Relaxed crystal structures

OsInGa2 (P42/mnm), relaxed in r2SCAN+rVV10:
{"group": "P4_2/mnm", "cell": {"a": 6.847, "c": 6.471}, "sites": [["Os", "4f", 0.3452, 0.3452, 0], ["In", "4c", 0, 0.5, 0], ["Ga", "8j", 0.1505, 0.1505, 0.2621]]}

OsIn2Ga (P42/mnm), relaxed in r2SCAN+rVV10:
{"group": "P4_2/mnm", "cell": {"a": 6.629, "c": 7.625}, "sites": [["Os", "4f", 0.3367, 0.3367, 0], ["Ga", "4c", 0, 0.5, 0], ["In", "8j", 0.1606, 0.1606, 0.2689]]}

OsInGa2 (P-421m), relaxed in r2SCAN+rVV10:
{"group": "P-42_1m", "cell": {"a": 6.541, "c": 7.202}, "sites": [["Os", "4e", 0.3381, 0.8381, 0.7297], ["Ga", "4d", 0, 0, 0.7274], ["In", "4e", 0.1632, 0.6632, 0.0202], ["Ga", "4e", 0.1521, 0.6521, 0.4859]]}

OsInGa (Fdd2), relaxed in r2SCAN+rVV10:
{"group": "Fdd2", "cell": {"a": 5.006, "b": 9.062, "c": 8.546}, "sites": [["Os", "8a", 0, 0, 0], ["In", "8a", 0, 0, 0.3417], ["Ga", "8a", 0, 0, 0.6877]]}

OsInGa2 (P42nm), relaxed in r2SCAN+rVV10:
{"group": "P4_2nm", "cell": {"a": 6.546, "c": 7.256}, "sites": [["Os", "4c", 0.3378, 0.3378, 0], ["Ga", "4b", 0, 0.5, 0.0076], ["In", "4c", 0.1613, 0.1613, 0.2707], ["Ga", "4c", 0.1551, 0.1551, 0.734]]}

OsInGa2 (Pmn21), relaxed in r2SCAN+rVV10:
{"group": "Pmn2_1", "cell": {"a": 7.2, "b": 6.528, "c": 6.557}, "sites": [["Os", "2a", 0, 0.112, 0.338], ["Os", "2a", 0, 0.4331, 0.6632], ["Ga", "2a", 0, 0.7655, 0.5004], ["Ga", "2a", 0, 0.2814, 0.0049], ["In", "4b", 0.26, 0.8969, 0.1579], ["Ga", "4b", 0.2726, 0.584, 0.841]]}

OsInGaAl (Pmn21), relaxed in r2SCAN+rVV10:
{"group": "Pmn2_1", "cell": {"a": 7.163, "b": 6.547, "c": 6.553}, "sites": [["Os", "2a", 0, 0.1138, 0.338], ["Os", "2a", 0, 0.4347, 0.6629], ["Ga", "2a", 0, 0.7681, 0.5071], ["Ga", "2a", 0, 0.2844, 0.0055], ["In", "4b", 0.2578, 0.8955, 0.1566], ["Al", "4b", 0.2761, 0.5821, 0.8412]]}

Ta4Pt4In3Ga (P-43m), relaxed in r2SCAN+rVV10:
{"group": "P-43m", "cell": {"a": 6.154}, "sites": [["Ga", "1a", 0, 0, 0], ["In", "3c", 0, 0.5, 0.5], ["Ta", "1b", 0.5, 0.5, 0.5], ["Ta", "3d", 0.5, 0, 0], ["Pt", "4e", 0.2447, 0.2447, 0.2447]]}

Nb4Pt4In3Ga (P-43m), relaxed in r2SCAN+rVV10:
{"group": "P-43m", "cell": {"a": 6.166}, "sites": [["Ga", "1a", 0, 0, 0], ["In", "3c", 0, 0.5, 0.5], ["Nb", "1b", 0.5, 0.5, 0.5], ["Nb", "3d", 0.5, 0, 0], ["Pt", "4e", 0.2444, 0.2444, 0.2444]]}

Nb4Pt4In3Ga (P-43m), relaxed in PBEsol:
{"group": "P-43m", "cell": {"a": 6.149}, "sites": [["Ga", "1a", 0, 0, 0], ["In", "3c", 0, 0.5, 0.5], ["Nb", "1b", 0.5, 0.5, 0.5], ["Nb", "3d", 0.5, 0, 0], ["Pt", "4e", 0.2443, 0.2443, 0.2443]]}

W4Ir4In3Ga (P-43m), relaxed in PBEsol:
{"group": "P-43m", "cell": {"a": 6.035}, "sites": [["Ga", "1a", 0, 0, 0], ["In", "3c", 0, 0.5, 0.5], ["W", "1b", 0.5, 0.5, 0.5], ["W", "3d", 0.5, 0, 0], ["Ir", "4e", 0.2446, 0.2446, 0.2446]]}

Ta4Ni4In3Ga (P-43m), relaxed in PBEsol:
{"group": "P-43m", "cell": {"a": 5.858}, "sites": [["Ga", "1a", 0, 0, 0], ["In", "3c", 0, 0.5, 0.5], ["Ta", "1b", 0.5, 0.5, 0.5], ["Ta", "3d", 0.5, 0, 0], ["Ni", "4e", 0.2444, 0.2444, 0.2444]]}

TaNb3Pt4In3Ga (P-42m), relaxed in r2SCAN+rVV10:
{"group": "P-42m", "cell": {"a": 6.166, "c": 6.159}, "sites": [["Ga", "1a", 0, 0, 0], ["In", "1d", 0.5, 0.5, 0], ["In", "2f", 0.5, 0, 0.5], ["Ta", "1c", 0, 0, 0.5], ["Nb", "1b", 0.5, 0.5, 0.5], ["Nb", "2e", 0.5, 0, 0], ["Pt", "4n", 0.2434, 0.2434, 0.2453]]}

Nb4Pt4In3Ga (Pmm2), relaxed in r2SCAN+rVV10:
{"group": "Pmm2", "cell": {"a": 4.587, "b": 5.616, "c": 7.964}, "sites": [["Nb", "2g", 0, 0.2537, 0], ["Nb", "2h", 0.5, 0.2592, 0.4834], ["Pt", "1a", 0, 0, 0.6592], ["Pt", "1b", 0, 0.5, 0.3171], ["Pt", "1c", 0.5, 0, 0.1579], ["Pt", "1d", 0.5, 0.5, 0.8389], ["In", "1a", 0, 0, 0.3283], ["In", "1b", 0, 0.5, 0.66], ["In", "1c", 0.5, 0, 0.8225], ["Ga", "1d", 0.5, 0.5, 0.1602]]}

Nb4Pt4In3Ga (I-42m), relaxed in r2SCAN+rVV10:
{"group": "I-42m", "cell": {"a": 6.167, "c": 12.33}, "sites": [["Ga", "2a", 0, 0, 0], ["In", "2b", 0, 0, 0.5], ["In", "4d", 0, 0.5, 0.25], ["Nb", "4c", 0, 0.5, 0], ["Nb", "4e", 0, 0, 0.2485], ["Pt", "8i", 0.2431, 0.2431, 0.1221]]}

TaNb3Pt4In3Ga (I222), relaxed in r2SCAN+rVV10:
{"group": "I222", "cell": {"a": 6.16, "b": 6.167, "c": 12.33}, "sites": [["Ga", "2a", 0, 0, 0], ["In", "2c", 0, 0, 0.5], ["In", "4j", 0, 0.5, 0.2493], ["Ta", "2b", 0.5, 0, 0], ["Nb", "2d", 0, 0.5, 0], ["Nb", "4i", 0, 0, 0.2484], ["Pt", "8k", 0.2443, 0.2418, 0.1216]]}
